Relaxed point defects in PbTl2TiO4 (Pmn21)

Each is one defect in a periodic cell, named by the atoms that it adds and removes. Nearby atoms may have rearranged, and its site needn't be the most stable one. Unless it was free, the lattice is the bulk crystal's, which may come from another functional.

N in place of one O atom (NO31Pb8Ti8Tl16, charge -1), loosely relaxed in r2SCAN:
64
Lattice="0 11.2338 0 -10.3517 5.6169 0 0 5.6169 10.9134" pbc="T T T"
Tl -8.098 4.521 0.235
Tl -2.252 4.511 0.251
Tl -8.107 10.096 0.267
Tl -2.247 10.111 0.268
Ti -5.16 7.42 0.353
Ti -5.178 13.087 0.383
O -5.117 5.692 0.766
O -5.174 11.375 0.854
O -3.779 2.766 1.238
O -6.585 8.306 1.192
O -3.776 8.347 1.233
O -6.594 13.996 1.232
O -0.006 3.587 1.254
O -10.333 14.796 1.284
Pb -5.219 15.369 2.549
Pb -5.223 9.632 2.55
Tl -2.907 6.714 2.972
Tl -7.558 6.765 3.034
Tl -7.416 12.346 2.988
Tl -2.955 12.381 2.995
Ti -10.338 9.393 3.089
Ti -10.346 14.979 3.095
O -10.321 11.132 3.559
O -0.007 11.063 3.575
O -1.443 2.905 3.934
N -8.886 8.493 3.934
O -1.402 8.451 3.941
O -5.128 7.643 4.033
O -5.184 13.308 4.041
O -8.943 14.082 3.974
Pb -10.299 18.484 5.244
Pb -10.346 12.714 5.273
Tl -8.133 10.064 5.572
Tl -2.271 4.505 5.666
Tl -2.207 10.117 5.681
Tl -8.126 15.735 5.691
Ti -5.16 7.446 5.838
Ti -5.178 13.09 5.841
O -5.133 11.374 6.292
O -5.176 16.967 6.307
O -6.568 8.351 6.691
O -3.762 8.351 6.712
O -6.595 13.975 6.709
O -3.779 14.011 6.701
O -0.066 3.635 6.762
O -10.339 14.793 6.763
Pb -5.183 9.691 7.992
Pb -5.197 15.301 8.031
Tl -2.926 6.726 8.443
Tl -7.453 12.326 8.42
Tl -2.901 12.349 8.396
Tl -7.423 17.974 8.429
Ti -10.35 15.001 8.561
Ti -0.017 15.028 8.561
O -10.344 16.715 9.026
O -0.016 5.498 9.052
O -1.408 8.478 9.422
O -8.946 14.098 9.429
O -1.408 14.101 9.436
O -8.949 19.727 9.397
O -5.139 13.264 9.467
O -5.176 18.895 9.489
Pb -10.333 18.394 10.735
Pb -0.001 7.19 10.783

N in place of one O atom (NO31Pb8Ti8Tl16, charge +1), loosely relaxed in r2SCAN:
64
Lattice="0 11.2338 0 -10.3517 5.6169 0 0 5.6169 10.9134" pbc="T T T"
Tl -7.945 4.556 0.193
Tl -2.49 10.174 0.195
Tl -2.127 4.394 0.335
Ti -5.209 7.469 0.382
Ti -5.161 13.073 0.383
Tl -8.357 9.979 0.461
O -4.97 5.754 0.768
O -5.353 11.383 0.88
O -0.051 9.311 1.147
O -6.739 8.154 1.229
O -3.659 13.821 1.209
O -0.092 3.159 1.298
O -3.956 8.524 1.309
O -6.447 14.13 1.271
Pb -4.917 4.138 2.53
Pb -5.572 9.673 2.586
Ti -0.058 9.873 2.834
O -0.097 11.719 2.78
Tl -7.227 6.438 3.036
Tl -2.919 7.069 2.983
Ti -10.342 8.044 2.978
Tl -3.159 12.175 3.032
Tl -7.471 12.689 2.986
O -1.432 9.05 3.784
O -9.001 9.225 3.76
O -9.027 14.689 3.785
O -5.153 7.727 4.041
O -5.258 13.385 4.059
O -1.426 13.775 4.13
N -8.786 7.828 4.156
Pb -0.035 7.773 5.127
Tl -2.162 4.425 5.55
Tl -2.612 10.341 5.749
Tl -8.218 10.261 5.846
Pb -0.004 12.654 5.762
Tl -7.824 15.946 5.793
Ti -5.261 7.535 5.854
Ti -5.178 13.148 5.863
O -5.169 11.422 6.307
O -5.287 17.045 6.292
O -6.654 8.435 6.743
O -3.854 8.434 6.714
O -0.025 9.298 6.674
O -3.739 14.032 6.69
O -0.03 14.623 6.749
O -6.557 14.065 6.751
Pb -5.27 9.706 8.106
Pb -5.081 15.351 8.077
Tl -2.937 6.782 8.337
Ti -0.033 9.456 8.512
Tl -2.969 12.349 8.514
Tl -7.418 12.454 8.463
Tl -7.413 17.973 8.541
Ti -0.038 14.975 8.552
O -0.009 5.488 8.71
O -0.052 11.155 9.023
O -1.436 8.519 9.306
O -1.453 14.131 9.447
O -8.992 14.167 9.355
O -8.976 19.745 9.443
O -5.165 13.376 9.501
O -5.178 18.9 9.484
Pb -0.044 7.027 10.523
Pb -0.031 12.834 10.767

N in place of one O atom (NO31Pb8Ti8Tl16, charge +3, atomic moments summing to 1.4 μB), loosely relaxed in r2SCAN:
64
Lattice="0 11.2338 0 -10.3517 5.6169 0 0 5.6169 10.9134" pbc="T T T"
Tl -2.428 4.488 0.175
Tl -7.892 4.57 0.197
Tl -7.929 10.104 0.171
Tl -2.454 10.175 0.196
Ti -5.219 7.455 0.376
Ti -5.138 13.081 0.38
O -5.002 5.745 0.822
O -5.349 11.371 0.826
O -0.007 9.214 1.145
O -6.707 8.216 1.252
O -3.915 8.483 1.262
O -3.658 13.847 1.264
O -6.451 14.099 1.263
O -0.015 3.66 1.942
Pb -4.944 4.038 2.603
Pb -5.426 9.648 2.599
O -10.344 17.292 2.687
Ti -0.001 9.784 2.818
Tl -2.876 7.003 2.931
Tl -7.487 12.615 2.927
N -0.001 4.372 3.005
Tl -7.169 6.467 3.021
Tl -3.195 12.085 3.014
Ti 0 2.135 3.403
O -1.386 9.003 3.762
O -8.967 14.623 3.761
O -5.145 7.689 4.01
O -5.214 13.298 4.003
O -8.954 7.746 4.495
O -1.385 13.343 4.511
Pb 0 7.709 5.103
Tl -2.139 4.331 5.573
Tl -8.2 9.952 5.572
Tl -2.539 10.315 5.749
Ti -5.19 7.502 5.834
Ti -5.164 13.114 5.827
Tl -7.8 15.927 5.752
O -5.174 11.396 6.281
O -5.179 17.017 6.286
Pb -10.34 18.136 6.402
O -0.005 9.284 6.628
O -6.605 8.373 6.712
O -3.809 8.444 6.677
O -6.548 14.047 6.677
O -3.749 13.991 6.698
O -10.343 20.304 6.913
Pb -5.265 9.731 8.032
Pb -5.084 15.338 8.03
Tl -2.898 6.814 8.315
Tl -7.453 12.427 8.322
Ti -0.001 9.483 8.454
Tl -3.042 12.391 8.524
Tl -7.297 18.008 8.535
Ti -10.348 20.659 8.708
O -10.35 16.855 8.83
O -0.001 5.573 9.028
O -1.393 8.586 9.295
O -8.953 14.211 9.29
O -5.137 7.709 9.492
O -5.215 13.316 9.488
O -1.403 14.12 9.486
O -8.938 19.749 9.494
Pb -10.347 12.78 10.546
Pb -10.344 18.394 10.768

N in place of one O atom (NO31Pb8Ti8Tl16, atomic moments summing to 0.7 μB), loosely relaxed in r2SCAN:
64
Lattice="0 11.2338 0 -10.3517 5.6169 0 0 5.6169 10.9134" pbc="T T T"
Tl -2.253 4.501 0.232
Tl -2.236 10.109 0.238
Ti -5.163 7.409 0.338
Tl -8.092 10.098 0.251
Tl -8.094 15.757 0.267
Ti -5.177 13.09 0.384
O -5.14 5.691 0.78
O -5.162 11.371 0.836
O -6.563 8.327 1.199
O -3.755 8.328 1.189
O -6.606 13.973 1.237
O -3.786 2.775 1.254
O -10.342 9.206 1.276
O -10.341 14.816 1.285
Pb -5.156 9.661 2.513
Pb -5.224 15.343 2.549
Tl -2.886 6.723 2.973
Tl -7.491 6.898 3.013
Tl -7.395 12.345 2.992
Tl -2.922 12.392 2.997
Ti -10.341 9.441 3.081
Ti -10.332 15.001 3.097
O -0.046 5.55 3.521
O -10.33 16.701 3.584
O -1.391 2.906 3.949
O -8.913 14.101 3.948
O -5.232 7.609 4.014
O -1.378 8.469 3.969
N -8.818 8.569 3.971
O -5.201 13.312 4.025
Pb -10.301 12.757 5.273
Pb -10.288 18.477 5.279
Tl -8.047 10.034 5.641
Tl -2.256 4.489 5.703
Tl -2.177 10.119 5.696
Tl -8.098 15.755 5.665
Ti -5.186 7.452 5.828
Ti -5.208 13.077 5.825
O -5.257 11.351 6.247
O -5.183 16.984 6.324
O -6.575 8.378 6.714
O -3.769 8.358 6.66
O -6.611 13.981 6.695
O -3.791 13.968 6.686
O -10.289 14.796 6.748
O -10.298 9.254 6.76
Pb -5.137 9.707 7.997
Pb -5.195 15.278 8.028
Tl -2.935 6.742 8.421
Tl -7.463 12.317 8.391
Tl -2.875 12.361 8.406
Tl -7.4 17.977 8.451
Ti -10.315 14.999 8.555
Ti -10.314 20.646 8.567
O -10.322 11.117 9.049
O -10.303 16.708 9.032
O -1.387 8.489 9.4
O -5.188 13.224 9.446
O -8.922 14.082 9.432
O -1.372 14.105 9.407
O -8.909 19.74 9.436
O -5.164 7.689 9.493
Pb -10.319 18.401 10.746
Pb -0.007 7.172 10.761

N in place of one O atom (NO31Pb8Ti8Tl16, charge +2, atomic moments summing to 0.7 μB), loosely relaxed in r2SCAN:
64
Lattice="0 11.2338 0 -10.3517 5.6169 0 0 5.6169 10.9134" pbc="T T T"
Tl -7.914 4.563 0.204
Tl -2.428 10.173 0.204
Tl -2.198 4.445 0.29
Tl -8.155 10.06 0.286
Ti -5.241 7.479 0.398
Ti -5.116 13.095 0.402
O -5.041 5.783 0.876
O -5.319 11.399 0.879
O -0.007 9.236 1.154
O -3.625 2.625 1.268
O -6.736 8.236 1.262
O -3.94 8.518 1.276
O -6.42 14.13 1.28
N -10.349 9.052 1.692
Pb -4.902 4.086 2.593
Pb -5.459 9.7 2.592
O -10.34 17.316 2.692
O -0.017 4.207 2.776
Ti 0 9.837 2.825
Tl -7.202 6.476 3.034
Tl -2.897 7.044 2.963
Tl -3.151 12.096 3.031
Tl -7.457 12.651 2.962
Ti -10.348 7.883 3.33
O -1.384 9.049 3.777
O -8.967 14.661 3.772
O -5.192 13.329 4.044
O -5.162 7.718 4.05
O -8.911 7.825 4.45
O -1.427 13.416 4.462
Pb 0 7.738 5.094
Tl -2.154 4.336 5.544
Tl -8.181 9.965 5.547
Tl -2.557 10.317 5.781
Tl -7.778 15.925 5.773
Ti -5.207 7.496 5.86
Ti -5.145 13.108 5.855
Pb -10.336 18.169 6.19
O -5.138 11.384 6.296
O -5.216 17.004 6.298
O -0.003 9.274 6.65
O -6.625 8.373 6.734
O -3.824 8.435 6.712
O -6.531 14.039 6.713
O -3.727 13.989 6.723
O -10.343 20.291 6.859
Pb -5.273 9.71 8.075
Pb -5.075 15.321 8.071
Tl -2.902 6.789 8.346
Tl -7.449 12.405 8.354
Ti -0.003 9.479 8.474
Tl -3.017 12.361 8.57
Tl -7.329 17.977 8.577
Ti -10.348 20.64 8.659
O -0.003 11.218 8.875
O -10.35 11.155 8.963
O -1.4 8.578 9.321
O -8.95 14.203 9.316
O -5.112 7.693 9.509
O -5.242 13.31 9.505
O -1.409 14.119 9.469
O -8.935 19.742 9.476
Pb -10.346 12.733 10.555
Pb -10.348 18.412 10.769
